Relaxed point defects in AgMg2InS4 (Pmn21)

Each is one defect in a periodic cell, named by the atoms that it adds and removes. Nearby atoms may have rearranged, and its site needn't be the most stable one. Unless it was free, the lattice is the bulk crystal's, which may come from another functional.

One S vacancy (Ag6In6Mg12S23, charge +2), loosely relaxed in r2SCAN+rVV10:
47
Lattice="0 6.9395 -6.6008 8.167 0 -6.6008 -8.167 -6.9395 -6.6008" pbc="T T T"
S 0.041 -1.296 -17.364
Ag -0.43 0.874 -16.309
S -1.997 -2.329 -14.104
S 2.053 -2.236 -14.1
S -4.094 1.251 -14.081
S 4.12 1.276 -13.962
S 6.142 4.588 -14.001
S -0.055 -5.78 -13.87
S -0.006 1.179 -13.914
Mg -2.098 -4.614 -13.292
Ag -4.1 -1.165 -13.292
In -0.005 -1.203 -13.255
Mg -2.078 2.31 -13.259
Mg 2.024 2.308 -13.202
S -2.074 -4.628 -10.857
S -0.067 -1.276 -10.778
S 2.035 2.294 -10.764
S -2.092 2.456 -10.803
S -3.963 -1.161 -10.731
S 6.119 2.342 -10.707
S -6.061 -4.57 -10.553
S 4.101 -1.104 -10.593
S 4.069 5.697 -10.647
In -3.991 -5.854 -9.954
Mg -2.013 -2.426 -9.902
Mg -6.039 -2.154 -9.935
Ag -0.091 1.121 -9.85
In 4.088 1.277 -9.872
Mg 2.032 4.571 -9.869
Mg 6.146 4.636 -9.934
Mg 1.99 -1.651 -9.679
In -3.473 0.908 -9.65
Mg -6.216 -4.617 -7.778
S -2.016 -2.339 -7.476
S 1.965 -2.346 -7.419
S 4.004 1.284 -7.4
S 1.991 4.545 -7.421
S -0.009 1.137 -7.301
Ag 4.067 -1.117 -6.582
In 0.004 5.738 -6.631
Ag -4.032 -1.16 -6.501
In -0.043 -1.209 -6.524
Mg -1.998 2.332 -6.519
Mg 1.989 2.296 -6.476
S 0 -1.301 -4.076
Mg -2.06 -2.24 -3.205
Ag -0.044 1.069 -3.226

One S vacancy (Ag6In6Mg12S23, charge -2), relaxed in r2SCAN+rVV10:
47
Lattice="0 6.9395 -6.6008 8.167 0 -6.6008 -8.167 -6.9395 -6.6008" pbc="T T T"
S 0.069 -1.112 -17.295
Ag 0.928 1.798 -16.947
S -1.999 -2.34 -14.156
S 3.993 1.272 -14.204
S -0.044 -5.889 -14.107
S 1.926 -2.405 -13.98
S -0.08 1.2 -14.02
S 6.143 4.587 -14.014
Mg -1.967 -4.622 -13.264
Mg 2.009 2.244 -13.253
In -0.053 -1.126 -13.226
Ag -4.103 -1.408 -13.062
S -4.336 1.167 -13.13
Mg -2.151 2.249 -13.094
S -1.408 -4.483 -10.94
S 2.059 2.345 -10.793
S 6.037 2.343 -10.826
S 0.028 -1.128 -10.738
S 4.021 -1.222 -10.641
S -2.206 2.346 -10.634
S 4.087 5.843 -10.59
S -4.076 -1.284 -10.481
In -4.526 1.254 -10.349
Mg 1.942 -2.437 -9.972
Mg 6.122 4.699 -10.02
Mg -6.146 -2.409 -9.891
Mg -1.962 -2.358 -9.938
In 4.046 1.169 -9.926
Mg 2.106 4.657 -9.95
Ag -0.068 1.271 -9.822
In -3.741 -5.536 -9.491
S -2.039 -2.419 -7.457
S 1.973 -2.38 -7.516
S 4.095 1.271 -7.453
S 1.955 4.516 -7.501
S -0.027 1.114 -7.281
Mg -2.155 2.239 -6.7
In -0.043 -1.266 -6.618
Ag -4.103 -1.056 -6.641
In 0.012 5.709 -6.562
Ag 4.017 -1.151 -6.491
Mg 2.029 2.261 -6.549
Mg -6.42 -4.649 -6.433
S 2.136 2.308 -4.169
S -0.023 -1.352 -4.145
Ag 0.027 1.15 -3.486
Mg -2.086 -2.329 -3.262

One Mg vacancy (Ag6In6Mg11S24, charge -2), relaxed in r2SCAN+rVV10:
47
Lattice="0 6.9395 -6.6008 8.167 0 -6.6008 -8.167 -6.9395 -6.6008" pbc="T T T"
S -0.004 -1.299 -17.327
Ag 0.054 1.172 -16.462
S 6.199 4.587 -14.073
S 1.984 -2.443 -14.048
S -2.02 -2.346 -14.047
S 4.107 1.266 -14.025
S 0.071 -5.724 -13.875
S -0.015 1.164 -13.887
In 0.072 -1.244 -13.258
Mg 2.044 2.299 -13.251
Mg -1.967 -4.66 -13.222
Ag -4.076 -1.025 -13.196
Mg -2.112 2.263 -13.226
S -2.095 -4.62 -10.768
S 2.078 -4.622 -10.83
S -2.1 2.332 -10.757
S 6.087 2.341 -10.772
S 2.086 2.359 -10.783
S 0.004 -1.28 -10.746
S -4.086 -1.183 -10.615
S 4.084 -1.168 -10.628
S 4.088 5.786 -10.623
Mg 2.034 -2.404 -9.968
Mg -2.042 -2.329 -9.932
Ag -0.018 1.131 -9.894
In -4.176 1.203 -9.932
In 4.08 1.186 -9.915
Mg 2.052 4.647 -9.896
Mg 6.123 4.632 -9.885
In -4.088 -5.73 -9.783
Mg -6.129 -2.333 -9.837
S -1.998 -2.35 -7.469
S 2.02 -2.337 -7.489
S 1.989 4.602 -7.464
S -4.174 -5.583 -7.392
S 4.089 1.291 -7.446
S 0.024 1.16 -7.326
Ag -4.183 -1.197 -6.62
In 0.004 -1.212 -6.626
Ag 4.117 -1.138 -6.576
Mg -2.025 2.311 -6.617
Mg 2.056 2.335 -6.589
In 0.013 5.859 -6.607
S 2.085 2.325 -4.173
S 0.001 -1.274 -4.149
Mg -2.045 -2.327 -3.315
Ag -0.011 1.137 -3.159

One In vacancy (Ag6In5Mg12S24, charge -3), relaxed in r2SCAN+rVV10:
47
Lattice="0 6.9395 -6.6008 8.167 0 -6.6008 -8.167 -6.9395 -6.6008" pbc="T T T"
S -0.006 -1.265 -17.348
Ag -0.011 1.179 -16.269
S 6.199 4.598 -14.115
S -1.88 -2.324 -14.043
S 1.827 -2.313 -14.039
S -4.105 1.244 -14
S 4.089 1.278 -14.032
S 0.001 -5.781 -13.948
S -0.002 1.099 -13.812
Mg -2.019 -4.501 -13.238
Ag -3.931 -1.265 -13.211
Mg -1.96 2.242 -13.244
Mg 1.946 2.242 -13.25
S -2.092 -4.614 -10.768
S 2.077 -4.622 -10.783
S -2.119 2.36 -10.759
S 2.096 2.375 -10.763
S 6.076 2.372 -10.795
S -0.013 -1.302 -10.576
S -4.11 -1.193 -10.626
S 4.084 -1.147 -10.618
S 4.104 5.786 -10.61
Ag -0.03 1.083 -9.961
In -4.075 -5.728 -9.859
Mg -2.008 -2.299 -9.895
Mg 1.981 -2.31 -9.934
In -4.109 1.161 -9.913
In 4.078 1.207 -9.911
Mg 2.043 4.656 -9.937
Mg -6.146 -2.296 -9.764
Mg 6.147 4.638 -9.767
S 2.092 -2.364 -7.451
S 1.991 4.61 -7.492
S -2.092 -2.35 -7.411
S 4.102 1.272 -7.431
S 0.026 1.185 -7.317
In 0.003 -1.244 -6.795
Mg -6.123 -4.501 -6.657
Ag -4.296 -1.234 -6.625
Mg -2.036 2.312 -6.638
Mg 2.066 2.334 -6.61
In 0.013 5.772 -6.581
Ag 4.137 -1.135 -6.546
S 0.013 -1.283 -4.247
S 2.092 2.356 -4.17
Mg -2.032 -2.291 -3.37
Ag -0.013 1.113 -3.298

One interstitial S atom (Ag6In6Mg12S25, charge -2), loosely relaxed in r2SCAN+rVV10:
49
Lattice="0 6.9395 -6.6008 8.167 0 -6.6008 -8.167 -6.9395 -6.6008" pbc="T T T"
S 0.032 -1.298 -17.398
S 2.387 2.122 -17.158
Ag 0.007 1.128 -16.491
S -2.028 -2.235 -14.156
S 0.024 -5.869 -14.079
S 2.081 -2.252 -14.149
S 6.128 4.595 -14.09
S 4.228 1.188 -13.977
S 0.02 1.124 -13.934
Mg 2.1 2.273 -13.394
Mg -2.034 2.279 -13.282
Ag -4.084 -1.114 -13.156
Mg -1.829 -4.501 -13.079
In 0.033 -1.236 -13.008
S 0.027 -3.44 -11.736
S 2.212 2.424 -10.923
S -2.01 2.415 -10.828
S 6.076 2.401 -10.748
S 3.978 5.766 -10.651
S -2.337 -4.831 -10.631
S -3.864 -1.335 -10.631
S 3.996 -1.17 -10.614
S 0.031 -0.636 -10.473
Mg -1.682 -2.452 -10.118
Mg 1.791 -2.381 -10.12
Mg -6.032 -2.266 -9.944
In -3.781 0.997 -9.852
In 4.084 1.194 -9.91
Mg 1.983 4.608 -9.942
Mg 6.09 4.718 -9.947
In -4.321 -5.812 -9.731
Ag 0.142 1.716 -9.676
S -1.917 -2.399 -7.613
S 2.035 -2.354 -7.613
S 2.012 4.578 -7.503
S 4.214 1.355 -7.441
S -4.229 -5.611 -7.283
S 0.081 1.22 -7.197
In 0.041 -1.22 -6.737
In -0.004 5.729 -6.656
Ag -3.957 -1.283 -6.553
Ag 4.021 -1.052 -6.596
Mg -1.992 2.342 -6.566
Mg 2.163 2.323 -6.575
Mg -6.301 -4.507 -6.413
S -0.047 -1.334 -4.243
S 1.987 2.371 -4.157
Ag -0.063 1.051 -3.39
Mg -2.121 -2.287 -3.342

One interstitial S atom (Ag6In6Mg12S25, charge -1, atomic moments summing to 0.7 μB), relaxed in r2SCAN+rVV10:
49
Lattice="0 6.9395 -6.6008 8.167 0 -6.6008 -8.167 -6.9395 -6.6008" pbc="T T T"
S 0.035 -1.238 -17.365
S 2.436 2.166 -17.18
Ag 0.014 1.302 -16.651
S -2.018 -2.25 -14.135
S 2.062 -2.27 -14.127
S 0.024 1.179 -14.05
S 6.158 4.59 -14.079
S 0.018 -5.799 -13.977
S 4.229 1.192 -13.982
Mg 2.105 2.279 -13.393
Mg -2.038 2.269 -13.31
In 0.028 -1.169 -13.179
Ag -4.095 -1.116 -13.163
Mg -1.9 -4.493 -13.07
S 0.027 -3.363 -11.549
S 2.207 2.378 -10.917
S -1.999 2.36 -10.841
S 6.108 2.386 -10.751
S -2.388 -4.814 -10.654
S 0.025 -0.683 -10.653
S 3.997 5.735 -10.655
S -3.909 -1.34 -10.634
S 4.035 -1.174 -10.611
Mg -1.782 -2.45 -10.061
Mg 1.88 -2.352 -10.07
Mg 6.116 4.7 -9.95
Mg -6.067 -2.293 -9.943
In 4.119 1.19 -9.909
Mg 2.01 4.579 -9.929
In -3.781 0.971 -9.842
In -4.354 -5.856 -9.747
Ag 0.133 1.627 -9.715
S -1.927 -2.383 -7.584
S 2.028 -2.341 -7.588
S 2.002 4.575 -7.489
S 4.193 1.346 -7.441
S -4.226 -5.621 -7.306
S 0.076 1.168 -7.253
In 0.038 -1.245 -6.663
Ag 4.057 -1.07 -6.61
Mg -1.971 2.326 -6.571
Mg 2.137 2.306 -6.578
In 0.004 5.752 -6.629
Ag -3.979 -1.253 -6.546
Mg -6.26 -4.487 -6.395
S -0.032 -1.338 -4.183
S 1.96 2.348 -4.155
Mg -2.104 -2.328 -3.328
Ag -0.068 1.044 -3.294

One interstitial Ag atom (Ag7In6Mg12S24, charge +1), loosely relaxed in r2SCAN+rVV10:
49
Lattice="0 6.9395 -6.6008 8.167 0 -6.6008 -8.167 -6.9395 -6.6008" pbc="T T T"
S 0.022 -1.324 -17.328
Ag -0.069 1.074 -16.522
S -1.996 -2.362 -14.054
S 4.097 1.331 -14.051
S -0.108 -5.86 -13.956
S 2.035 -2.425 -14.049
S 0.129 1.072 -13.987
S -4.068 1.298 -14.023
S 6.141 4.56 -14.044
Mg -1.877 2.185 -13.308
Mg -2.089 -4.647 -13.201
In 0.027 -1.264 -13.202
Ag -4.071 -1.128 -13.189
Mg 2.057 2.326 -13.185
S -2.088 -4.609 -10.76
S 2.085 -4.623 -10.8
S -2.08 2.31 -10.807
S 2.069 2.35 -10.759
S 6.077 2.33 -10.753
S -0.007 -1.291 -10.734
S -4.082 -1.224 -10.632
S 4.08 -1.156 -10.583
S 4.097 5.752 -10.602
In -4.088 -5.774 -9.914
Mg -6.117 -2.37 -9.904
Mg -2.039 -2.339 -9.896
Mg 2.012 -2.31 -9.866
In -4.085 1.096 -9.892
In 4.067 1.234 -9.876
Mg 2.049 4.632 -9.89
Mg 6.135 4.612 -9.895
Ag 0.053 1.091 -9.847
S 1.992 -2.349 -7.451
S 2.014 4.589 -7.45
S -1.995 -2.396 -7.442
S 4.048 1.242 -7.418
S -0.006 1.145 -7.323
Mg -6.262 -4.775 -6.704
In 0 -1.201 -6.584
Ag -4.07 -1.005 -6.645
Mg -2.014 2.298 -6.58
Mg 2.027 2.301 -6.595
In -0.014 5.679 -6.594
Ag 4.078 -1.161 -6.539
Ag -4.085 -3.428 -5.438
S 2.066 2.293 -4.15
S -0.001 -1.308 -4.125
Mg -2.018 -2.319 -3.261
Ag -0.035 1.103 -3.298

One interstitial Mg atom (Ag6In6Mg13S24, charge +2), relaxed in r2SCAN+rVV10:
49
Lattice="0 6.9395 -6.6008 8.167 0 -6.6008 -8.167 -6.9395 -6.6008" pbc="T T T"
S 0.048 -1.329 -17.292
Ag 0.04 1.11 -16.614
S 0.243 0.994 -14.054
S 4.105 1.43 -14.107
S -0.196 -5.914 -13.968
S 2.13 -2.475 -13.974
S -1.964 -2.372 -14.026
S 6.121 4.558 -14.005
Mg -1.75 2.096 -13.408
Mg -2.135 -4.659 -13.171
In 0.066 -1.31 -13.158
Ag -4.045 -1.123 -13.194
Mg 2.064 2.336 -13.151
S 2.208 -4.509 -10.943
S -2.202 2.418 -10.947
S -2.056 -4.602 -10.718
S -0.035 -1.242 -10.695
S 4.076 -1.245 -10.654
S 2.048 2.317 -10.731
S 6.053 2.306 -10.73
S -4.08 -1.212 -10.626
S 4.114 5.754 -10.551
In -4.068 -5.767 -9.898
Mg -6.093 -2.379 -9.874
Mg -2.056 -2.331 -9.862
In -4.089 1.104 -9.925
Ag -0.082 1.185 -9.884
In 4.051 1.189 -9.868
Mg 2.068 4.613 -9.862
Mg 6.154 4.598 -9.871
Mg 1.969 -2.281 -9.829
S -4.049 -5.578 -7.364
S -2.077 -2.435 -7.37
S 1.941 -2.351 -7.428
S 4.022 1.193 -7.413
S 2.03 4.582 -7.419
S -0.036 1.132 -7.346
Mg -6.348 -4.873 -6.803
Ag -4.075 -0.836 -6.631
Mg 2.01 2.277 -6.586
In -0.013 5.64 -6.561
In -0.041 -1.195 -6.547
Ag 4.039 -1.196 -6.489
Mg -2.003 2.302 -6.55
Mg -4.073 -3.365 -5.666
S 0.015 -1.32 -4.1
S 2.076 2.286 -4.121
Ag -0.037 1.099 -3.311
Mg -1.991 -2.302 -3.205

One interstitial Mg atom (Ag6In6Mg13S24, charge +1, atomic moments summing to 0.6 μB), loosely relaxed in r2SCAN+rVV10:
49
Lattice="0 6.9395 -6.6008 8.167 0 -6.6008 -8.167 -6.9395 -6.6008" pbc="T T T"
S 0.038 -1.289 -17.305
Ag 0.073 1.126 -16.578
S 4.111 1.424 -14.11
S 6.093 4.567 -14.07
S -0.233 -5.895 -13.968
S 2.106 -2.506 -13.993
S -1.966 -2.335 -14.004
S 0.285 0.982 -14.034
Mg -1.719 2.067 -13.414
Ag -4.072 -1.118 -13.174
Mg -2.14 -4.616 -13.121
In 0.084 -1.316 -13.137
Mg 2.084 2.363 -13.115
S 2.18 -4.612 -10.968
S -2.159 2.319 -10.96
S 4.082 -1.465 -10.796
S 6.077 2.442 -10.772
S -2.027 -4.596 -10.67
S 0 -1.273 -10.679
S 2.012 2.4 -10.732
S -4.073 -1.237 -10.603
S 4.097 5.78 -10.536
In -4.082 -5.738 -9.939
Mg -6.122 -2.357 -9.874
Mg 2.014 -2.358 -9.876
In -4.081 1.091 -9.923
Ag -0.017 1.179 -9.889
Mg 2.039 4.641 -9.855
Mg 6.15 4.649 -9.857
Mg -2.03 -2.326 -9.841
In 4.074 1.13 -9.816
S 1.969 -2.347 -7.463
S -4.037 -5.579 -7.383
S -2.029 -2.466 -7.372
S 1.991 4.614 -7.402
S -0.037 1.131 -7.347
S 4.005 1.286 -7.225
Mg -6.353 -4.905 -6.834
Ag -4.066 -0.861 -6.695
In -0.005 -1.198 -6.553
Mg -1.994 2.331 -6.551
In -0.073 5.655 -6.574
Ag 4.049 -1.143 -6.5
Mg 1.972 2.313 -6.53
Mg -4.058 -3.444 -5.696
S -0.006 -1.274 -4.104
S 2.029 2.304 -4.063
Mg -1.999 -2.357 -3.283
Ag -0.138 1.138 -3.318

One interstitial In atom (Ag6In7Mg12S24, charge +3), relaxed in r2SCAN+rVV10:
49
Lattice="0 6.9395 -6.6008 8.167 0 -6.6008 -8.167 -6.9395 -6.6008" pbc="T T T"
S 0.045 -1.33 -17.302
Ag -0.066 1.061 -16.582
S 0.299 0.984 -14.069
S 4.112 1.384 -14.062
S 2.086 -2.506 -14.02
S -1.987 -2.351 -14.035
S 6.094 4.544 -13.992
Mg -1.691 2.075 -13.442
Mg -2.154 -4.641 -13.193
In 0.043 -1.308 -13.175
Ag -4.055 -1.11 -13.192
Mg 2.081 2.352 -13.131
S 2.205 -4.528 -10.944
S -2.193 2.404 -10.935
S -2.052 -4.577 -10.74
S -0.035 -1.235 -10.717
S 6.06 2.311 -10.713
S 2.049 2.359 -10.723
S -4.077 -1.212 -10.633
S 4.068 -1.226 -10.612
S 4.117 5.768 -10.549
In -4.065 -5.75 -9.963
Mg -6.095 -2.382 -9.928
Mg -2.051 -2.315 -9.888
In -4.09 1.072 -9.872
Mg 6.152 4.606 -9.879
Mg 1.947 -2.271 -9.815
Ag 0.04 1.123 -9.831
In 4.047 1.249 -9.845
Mg 2.07 4.649 -9.842
S -4.032 -5.569 -7.38
S -2.01 -2.443 -7.393
S 1.953 -2.351 -7.428
S 7.925 1.01 -7.373
S 4.003 1.195 -7.401
S 2.027 4.612 -7.406
S -0.04 1.145 -7.331
Mg -6.381 -4.922 -6.864
Ag -4.067 -0.884 -6.627
Mg 2.002 2.304 -6.59
In -0.041 5.632 -6.567
In 0.007 -1.168 -6.52
Ag 4.036 -1.188 -6.481
Mg -2.002 2.305 -6.522
In -4.065 -3.389 -5.703
S 0.009 -1.317 -4.087
S 2.058 2.278 -4.126
Ag -0.042 1.093 -3.305
Mg -1.981 -2.285 -3.174

One interstitial In atom (Ag6In7Mg12S24, charge +1), relaxed in r2SCAN+rVV10:
49
Lattice="0 6.9395 -6.6008 8.167 0 -6.6008 -8.167 -6.9395 -6.6008" pbc="T T T"
S -0.057 -1.28 -17.308
Ag 0.048 1.123 -16.487
S 1.845 -2.47 -14.228
S 4.07 1.426 -14.195
S -2.083 -2.415 -14.054
S -0.03 1.162 -13.953
S -4.112 1.258 -14.005
S 6.149 4.535 -13.984
S -0.059 -5.809 -13.887
In -0.127 -1.207 -13.281
Ag -4.131 -1.162 -13.237
Mg -2.06 2.291 -13.249
Mg -2.046 -4.656 -13.098
Mg 1.981 2.316 -13.112
In 2.706 -0.422 -12.228
S 2.059 -4.571 -10.823
S 0.008 -1.382 -10.77
S -1.97 2.29 -10.817
S -2.089 -4.639 -10.679
S 6.044 2.273 -10.734
S -4.08 -1.172 -10.635
S 2.126 2.339 -10.629
S 4.068 5.736 -10.555
S 4.099 -1.255 -10.19
Mg -6.181 -2.37 -10.078
In -4.06 1.274 -10.088
In -4.11 -5.788 -9.88
Mg -2.026 -2.36 -9.909
Ag 0.065 1.003 -9.887
Mg 6.095 4.569 -9.903
Mg 2.032 4.643 -9.816
Mg 1.966 -2.426 -9.686
In 4.122 1.204 -9.658
Ag -4.097 -1.176 -7.938
S -1.979 -2.366 -7.449
S 1.95 4.564 -7.382
S 1.942 -2.351 -7.291
S -0.037 1.126 -7.337
S 4.06 1.253 -7.234
Mg -6.179 -4.693 -6.651
Mg -2.042 2.262 -6.57
Mg 1.97 2.272 -6.567
In -0.055 5.729 -6.566
In -0.049 -1.169 -6.484
Ag 4.095 -1.197 -6.496
S 2.041 2.256 -4.144
S -0.018 -1.28 -4.033
Mg -1.962 -2.437 -3.211
Ag -0.058 1.143 -3.207

One interstitial In atom (Ag6In7Mg12S24, charge +2, atomic moments summing to 0.7 μB), relaxed in r2SCAN+rVV10:
49
Lattice="0 6.9395 -6.6008 8.167 0 -6.6008 -8.167 -6.9395 -6.6008" pbc="T T T"
S 0.019 -1.319 -17.322
Ag -0.033 1.079 -16.556
S 2.015 -2.466 -14.061
S 4.113 1.412 -14.078
S -0.197 -5.897 -13.981
S -2.007 -2.356 -14.04
S 0.232 1.021 -14.026
S -4.048 1.289 -14.009
S 6.112 4.545 -14.02
Mg -1.762 2.113 -13.391
Mg -2.123 -4.637 -13.177
In 0.017 -1.289 -13.187
Ag -4.08 -1.149 -13.174
Mg 2.074 2.337 -13.133
S 2.113 -4.611 -10.861
S -2.097 2.318 -10.854
S -2.066 -4.605 -10.733
S -0.008 -1.267 -10.727
S 2.053 2.341 -10.719
S 6.066 2.333 -10.725
S -4.079 -1.231 -10.618
S 4.079 -1.165 -10.581
S 4.098 5.747 -10.585
In -4.079 -5.777 -9.94
Mg -6.126 -2.373 -9.931
Mg -2.031 -2.331 -9.901
In -4.085 1.075 -9.892
Mg 2.056 4.632 -9.861
Mg 6.138 4.617 -9.883
Mg 1.979 -2.301 -9.828
Ag 0.011 1.117 -9.835
In 4.064 1.255 -9.825
S -1.954 -2.415 -7.439
S 1.993 -2.359 -7.431
S 4.024 1.235 -7.377
S 2.002 4.601 -7.425
S -0.012 1.146 -7.319
Mg -6.342 -4.87 -6.803
Ag -4.076 -0.864 -6.669
In 0.032 -1.182 -6.553
Mg 2.011 2.312 -6.577
In -0.045 5.66 -6.583
Ag 4.065 -1.165 -6.517
Mg -1.993 2.301 -6.54
In -4.068 -3.358 -5.648
S 0.008 -1.315 -4.108
S 2.062 2.284 -4.128
Ag -0.043 1.098 -3.319
Mg -1.987 -2.309 -3.212

S in place of one Ag atom (Ag5In6Mg12S25, charge +3), loosely relaxed in r2SCAN+rVV10:
48
Lattice="0 6.9395 -6.6008 8.167 0 -6.6008 -8.167 -6.9395 -6.6008" pbc="T T T"
S -0.025 -1.412 -17.31
S -0.308 1.258 -16.399
S -0.166 1.221 -14.319
S 2.06 -2.311 -14.068
S 4.129 1.26 -14.067
S -2.111 -2.396 -14.023
S 6.126 4.576 -14.037
S -4.128 1.224 -13.939
S 0.035 -5.804 -13.831
Mg -2.024 -4.719 -13.264
In -0.039 -1.364 -13.329
Mg 2.206 2.442 -13.282
Ag -4.191 -1.2 -13.15
Mg -2.2 2.47 -13.216
S 0.036 -1.196 -10.888
S 2.089 2.28 -10.869
S -2.009 2.347 -10.813
S 2.146 -4.539 -10.705
S 4.149 -1.184 -10.658
S 6.153 2.275 -10.738
S 4.058 5.702 -10.666
S -4.035 -1.162 -10.64
S -2.035 -4.681 -10.481
Mg 2.082 -2.196 -9.952
Mg -6.049 -2.304 -9.901
Mg -1.957 -2.091 -9.859
In -3.989 1.191 -9.915
Ag 0.042 1.152 -9.877
In 4.105 1.159 -9.942
Mg 2.014 4.54 -9.931
Mg 6.051 4.528 -9.888
In -4.312 -5.952 -9.75
S -1.962 -2.253 -7.471
S 1.977 -2.27 -7.518
S 1.984 4.565 -7.484
S 0.021 1.177 -7.367
S 4.081 1.268 -7.449
Mg -6.139 -4.6 -6.553
Ag -4.044 -1.108 -6.57
Ag 4.068 -1.122 -6.627
Mg -1.998 2.293 -6.581
Mg 2.045 2.288 -6.624
In -0.017 5.685 -6.619
In 0.029 -1.127 -6.527
S 2.135 2.362 -4.166
S 0.031 -1.242 -4.083
Mg -2.003 -2.307 -3.278
Ag 0.078 1.147 -3.185

S in place of one Ag atom (Ag5In6Mg12S25, charge +1), relaxed in r2SCAN+rVV10:
48
Lattice="0 6.9395 -6.6008 8.167 0 -6.6008 -8.167 -6.9395 -6.6008" pbc="T T T"
S 0.004 -1.33 -17.29
S -2.063 -2.437 -14.085
S 2.033 -2.342 -14.111
S -0.131 1.257 -14.087
S 4.064 1.276 -14.065
S -4.091 1.224 -13.966
S 6.158 4.583 -14.043
S 0.019 -5.837 -13.886
In -0.041 -1.284 -13.391
Mg 2.093 2.412 -13.262
Mg -2.002 -4.722 -13.215
Ag -4.116 -1.221 -13.158
Mg -2.18 2.472 -13.166
S 0.002 -1.268 -10.911
S 2.194 -4.554 -10.804
S -2.017 2.347 -10.758
S 2.082 2.285 -10.834
S 6.116 2.254 -10.786
S -2.115 -4.632 -10.591
S -4.053 -1.182 -10.633
S 4.115 -1.183 -10.624
S 4.085 5.668 -10.634
Mg -6.108 -2.335 -9.958
Mg 2.04 -2.258 -9.973
Mg 6.156 4.526 -9.953
Mg -1.997 -2.223 -9.898
Ag 0.036 1.064 -9.883
In -4.015 1.166 -9.923
In 4.095 1.168 -9.916
Mg 2.024 4.545 -9.906
In -4.181 -5.935 -9.799
S -0.138 -5.06 -9.564
S -2.008 -2.25 -7.476
S 1.979 -2.289 -7.532
S 1.991 4.559 -7.469
S 0.013 1.171 -7.356
S 4.095 1.262 -7.431
Mg -6.152 -4.636 -6.638
In 0.014 -1.157 -6.572
Ag 4.078 -1.148 -6.582
Mg -2.04 2.29 -6.626
Mg 2.052 2.283 -6.607
Ag -4.107 -1.11 -6.54
In 0.003 5.674 -6.525
S 2.151 2.293 -4.156
S 0.029 -1.284 -4.119
Mg -2.016 -2.302 -3.274
Ag 0.035 1.129 -3.234

S in place of one Ag atom (Ag5In6Mg12S25, charge +2, atomic moments summing to 0.7 μB), loosely relaxed in r2SCAN+rVV10:
48
Lattice="0 6.9395 -6.6008 8.167 0 -6.6008 -8.167 -6.9395 -6.6008" pbc="T T T"
S 0.025 -1.444 -17.34
S -0.382 1.312 -16.306
S -0.193 1.237 -14.2
S -2.084 -2.405 -14.054
S 2.043 -2.311 -14.078
S 4.108 1.268 -14.074
S 6.144 4.587 -14.051
S -4.138 1.228 -13.942
S 0.019 -5.807 -13.829
Mg -2.029 -4.708 -13.258
In -0.044 -1.323 -13.332
Mg 2.152 2.427 -13.315
Mg -2.227 2.484 -13.188
Ag -4.16 -1.207 -13.148
S 0.043 -1.225 -10.88
S 2.091 2.28 -10.889
S 6.133 2.267 -10.758
S -1.992 2.352 -10.796
S 2.177 -4.557 -10.747
S 4.087 5.691 -10.661
S -4.019 -1.164 -10.636
S 4.147 -1.182 -10.639
S -2.101 -4.644 -10.456
Mg 2.085 -2.242 -9.969
Mg -6.033 -2.317 -9.908
Mg -1.954 -2.11 -9.854
Ag 0.055 1.132 -9.869
In -3.988 1.201 -9.928
In 4.095 1.165 -9.937
Mg 2.031 4.533 -9.949
Mg 6.108 4.528 -9.918
In -4.291 -5.956 -9.758
S 1.971 -2.274 -7.535
S -1.967 -2.245 -7.46
S 2 4.565 -7.506
S 0.017 1.187 -7.355
S 4.082 1.271 -7.446
Mg -6.152 -4.598 -6.568
Ag -4.06 -1.106 -6.551
Ag 4.069 -1.135 -6.616
Mg -2.021 2.303 -6.6
Mg 2.049 2.299 -6.622
In 0.004 5.678 -6.615
In 0.035 -1.125 -6.54
S 2.14 2.343 -4.166
S 0.047 -1.241 -4.093
Mg -1.992 -2.302 -3.286
Ag 0.061 1.157 -3.182

S in place of one Mg atom (Ag6In6Mg11S25, charge +2), loosely relaxed in r2SCAN+rVV10:
48
Lattice="0 6.9395 -6.6008 8.167 0 -6.6008 -8.167 -6.9395 -6.6008" pbc="T T T"
S 0.051 -1.286 -17.295
Ag -0.031 1.133 -16.545
S -1.985 -2.407 -14.114
S 4.033 1.289 -14.14
S -0.124 -5.794 -13.963
S -3.91 1.142 -14.003
S 0.096 1.097 -14.016
S 6.157 4.603 -14.049
S 2.036 -2.481 -13.783
Mg -1.925 2.31 -13.265
Mg -2.149 -4.651 -13.171
Ag -4.027 -1.243 -13.163
Mg 2.048 2.326 -13.182
In -0.176 -1.156 -13.105
S 1.996 -4.471 -10.99
S 2.069 2.343 -10.763
S 6.093 2.314 -10.781
S -2.1 2.388 -10.82
S -2.081 -4.577 -10.74
S -0.09 -1.178 -10.681
S 4.093 5.741 -10.651
S -4.145 -1.21 -10.596
S 4.081 -1.138 -10.645
In -4.001 1.143 -9.992
Mg 6.129 4.609 -9.969
In -4.048 -5.819 -9.869
Mg -6.137 -2.43 -9.894
Mg -2.078 -2.311 -9.852
Mg 2.001 -2.089 -9.9
In 4.075 1.222 -9.884
Mg 2.054 4.624 -9.89
Ag -0.037 1.265 -9.822
S 1.953 -2.369 -7.507
S -2.005 -2.334 -7.43
S 4.026 1.234 -7.425
S 2.021 4.595 -7.444
S -0.014 1.174 -7.305
In 0.005 -1.164 -6.571
Ag 4.035 -1.191 -6.595
Ag -3.999 -1.03 -6.569
Mg -2.061 2.308 -6.629
Mg 2.022 2.308 -6.584
In 0.015 5.705 -6.586
S -6.161 -4.469 -6.485
S 0.011 -1.27 -4.105
S 2.098 2.257 -4.117
Mg -2.047 -2.275 -3.285
Ag -0.014 1.139 -3.234
